Relaxed crystal structures

LiAl(SeO3)2 (P3), relaxed in r2SCAN:
{"group": "P3", "cell": {"a": 5.226, "c": 5.28}, "sites": [["Al", "1a", 0, 0, 0], ["Li", "1a", 0, 0, 0.4992], ["Se", "1b", "1/3", "2/3", 0.3665], ["Se", "1c", "2/3", "1/3", 0.9296], ["O", "3d", 0.1853, 0.328, 0.2298], ["O", "3d", 0.8172, 0.669, 0.7832]]}

Al(IO3)2F (P4bm), relaxed in r2SCAN:
{"group": "P4bm", "cell": {"a": 8.793, "c": 3.805}, "sites": [["Al", "2a", 0, 0, 0], ["F", "2a", 0, 0, 0.5035], ["I", "4c", 0.2865, 0.7865, 0.3205], ["O", "4c", 0.1477, 0.6477, 0.4248], ["O", "8d", 0.1004, 0.1868, -0.0141]]}

AlWO3F3 (R3), relaxed in r2SCAN:
{"group": "R3", "cell": {"a": 5.168, "c": 13.049}, "sites": [["Al", "3a", 0, 0, 0], ["W", "3a", 0, 0, 0.4776], ["O", "9b", 0.23, 0.3288, 0.0816], ["F", "9b", 0.7758, 0.671, 0.9194]]}

Al(TeO3)F (P3), relaxed in r2SCAN:
{"group": "P3", "cell": {"a": 5.71, "c": 3.748}, "sites": [["Al", "1a", 0, 0, 0], ["F", "1a", 0, 0, 0.4969], ["Te", "1b", "1/3", "2/3", 0.2475], ["O", "3d", 0.2256, 0.3536, -0.0196]]}

LiAl(TeO3)2 (P3m1), relaxed in r2SCAN:
{"group": "P3m1", "cell": {"a": 5.448, "c": 5.143}, "sites": [["Li", "1a", 0, 0, 0], ["Al", "1a", 0, 0, 0.5002], ["Te", "1b", "1/3", "2/3", 0.0905], ["Te", "1c", "2/3", "1/3", 0.5368], ["O", "3d", 0.1605, 0.8395, 0.2683], ["O", "3d", 0.8393, 0.1607, 0.7189]]}

LiAl(TeO3)2 (P3m1), relaxed in PBEsol:
{"group": "P3m1", "cell": {"a": 5.441, "c": 5.141}, "sites": [["Li", "1a", 0, 0, 0], ["Al", "1a", 0, 0, 0.5001], ["Te", "1b", "1/3", "2/3", 0.086], ["Te", "1c", "2/3", "1/3", 0.5332], ["O", "3d", 0.1601, 0.8399, 0.2667], ["O", "3d", 0.8394, 0.1606, 0.72]]}

Al(SeO3)F (P3), relaxed in r2SCAN:
{"group": "P3", "cell": {"a": 5.416, "c": 3.701}, "sites": [["Al", "1a", 0, 0, 0], ["F", "1a", 0, 0, 0.4974], ["Se", "1b", "1/3", "2/3", 0.2051], ["O", "3d", 0.2684, 0.3666, -0.0199]]}

LiAl(TeO3)2 (P21/c), relaxed in r2SCAN:
{"group": "P2_1/n", "cell": {"a": 5.18, "b": 5.969, "c": 7.533, "beta": 88.28}, "sites": [["Al", "2b", 0.5, 0, 0], ["Li", "2c", 0, 0.5, 0], ["Te", "4e", 0.9853, -0.0089, 0.2497], ["O", "4e", 0.3447, 0.0584, 0.2289], ["O", "4e", 0.8253, 0.1541, 0.0599], ["O", "4e", 0.8805, 0.2098, 0.4262]]}

LiAl(TeO3)2 (P21), relaxed in r2SCAN:
{"group": "P2_1", "cell": {"a": 5.431, "b": 5.13, "c": 9.368, "beta": 89.97}, "sites": [["Li", "2a", 0.2427, 0, 0.2451], ["Al", "2a", 0.246, 0.4963, 0.2495], ["Te", "2a", 0.2527, 0.0517, 0.5727], ["Te", "2a", 0.2556, 0.5755, 0.9077], ["O", "2a", 0.2691, 0.267, 0.4119], ["O", "2a", 0.9899, 0.271, 0.182], ["O", "2a", 0.4724, 0.2692, 0.154], ["O", "2a", 0.2282, 0.7236, 0.0906], ["O", "2a", 0.4953, 0.717, 0.3231], ["O", "2a", 0.0149, 0.7201, 0.3391]]}
